Relaxed structures: In0.4375Ga0.5625As/In0.25Al0.5625Ga0.1875As on In0.25Al0.75As(001)

Each layer is strained to the substrate's lattice, and an alloy is one quasirandom cell.

A superlattice of the two layers (Al12As48Ga19In17), relaxed in r2SCAN:
96
Lattice="8.1614 0 0 0 8.1614 0 0 0 35.0053" pbc="T T T"
Ga 4.105 4.128 0.827
In 8.131 4.146 0.811
Ga 4.105 8.105 0.835
In 8.133 8.091 0.809
As 6.016 4.099 2.341
As 2.138 4.188 2.254
As 2.126 8.047 2.277
As 6.032 8.142 2.364
In 2.083 2.05 3.741
Ga 6.065 2.056 3.732
Ga 2.093 6.103 3.744
Ga 6.072 6.106 3.751
As 0 6.038 5.063
As 8.048 2.132 5.158
As 4.084 6.119 5.196
As 4.186 2.035 5.288
Ga 4.109 4.109 6.614
Ga 8.117 4.118 6.593
Ga 4.12 8.126 6.622
In 8.124 8.133 6.619
As 2.042 4.081 7.934
As 2.149 0.004 8.028
As 6.103 4.183 8.054
As 6.013 8.059 8.147
In 2.112 2.067 9.592
In 6.065 2.063 9.596
In 2.1 6.098 9.589
Ga 6.064 6.1 9.59
As 8.057 6.118 10.975
As 0.008 2.04 11.089
As 4.19 6.105 11.185
As 4.089 2.046 11.3
Ga 4.122 4.108 12.632
In 8.122 4.115 12.622
Ga 4.123 8.126 12.64
In 8.125 8.124 12.621
As 2.146 4.182 14.042
As 2.135 8.058 14.067
As 6.033 0.009 14.191
As 6.016 4.072 14.168
In 2.095 2.054 15.546
Ga 2.1 6.104 15.525
Ga 6.067 6.106 15.543
Ga 6.059 2.057 15.591
As 0.006 6.037 16.831
As 8.073 2.138 16.979
As 4.08 6.121 17
As 4.166 2.037 17.15
Al 4.094 4.129 18.443
Ga 8.142 4.142 18.389
In 8.148 8.116 18.4
Al 4.099 8.111 18.452
As 2.026 4.176 19.785
As 6.129 4.2 19.831
As 2.127 8.072 19.878
As 6.04 8.053 19.921
In 2.047 2.067 21.338
In 6.115 2.067 21.348
Al 2.045 6.103 21.31
Ga 6.114 6.104 21.377
As 0.029 6.126 22.745
As 4.048 6.104 22.757
As 0.004 2.041 22.937
As 4.078 2.043 22.954
Ga 0.023 4.13 24.221
Al 4.062 4.122 24.215
Al 0.02 8.117 24.227
Al 4.059 8.109 24.223
As 6.111 4.189 25.548
As 2.057 4.093 25.64
As 6.122 8.05 25.567
As 2.038 8.152 25.662
In 6.106 2.053 27.046
Al 2.052 6.108 27.042
Al 6.11 6.106 27.042
Al 2.053 2.057 27.054
As 0.002 6.034 28.386
As 4.079 6.119 28.442
As 0.097 2.134 28.518
As 3.98 2.037 28.578
Ga 0.019 4.134 29.931
Al 4.063 4.125 29.89
In 0.021 8.118 29.949
Al 4.061 8.112 29.898
As 2.068 4.197 31.327
As 6.097 4.166 31.279
As 2.169 8.051 31.42
As 5.999 8.076 31.367
In 2.106 2.065 32.849
In 6.059 2.062 32.84
Ga 6.063 6.101 32.802
Al 2.096 6.102 32.866
As 8.138 6.117 34.113
As 8.159 2.039 34.33
As 4.107 6.102 34.335
As 4.086 2.045 34.543
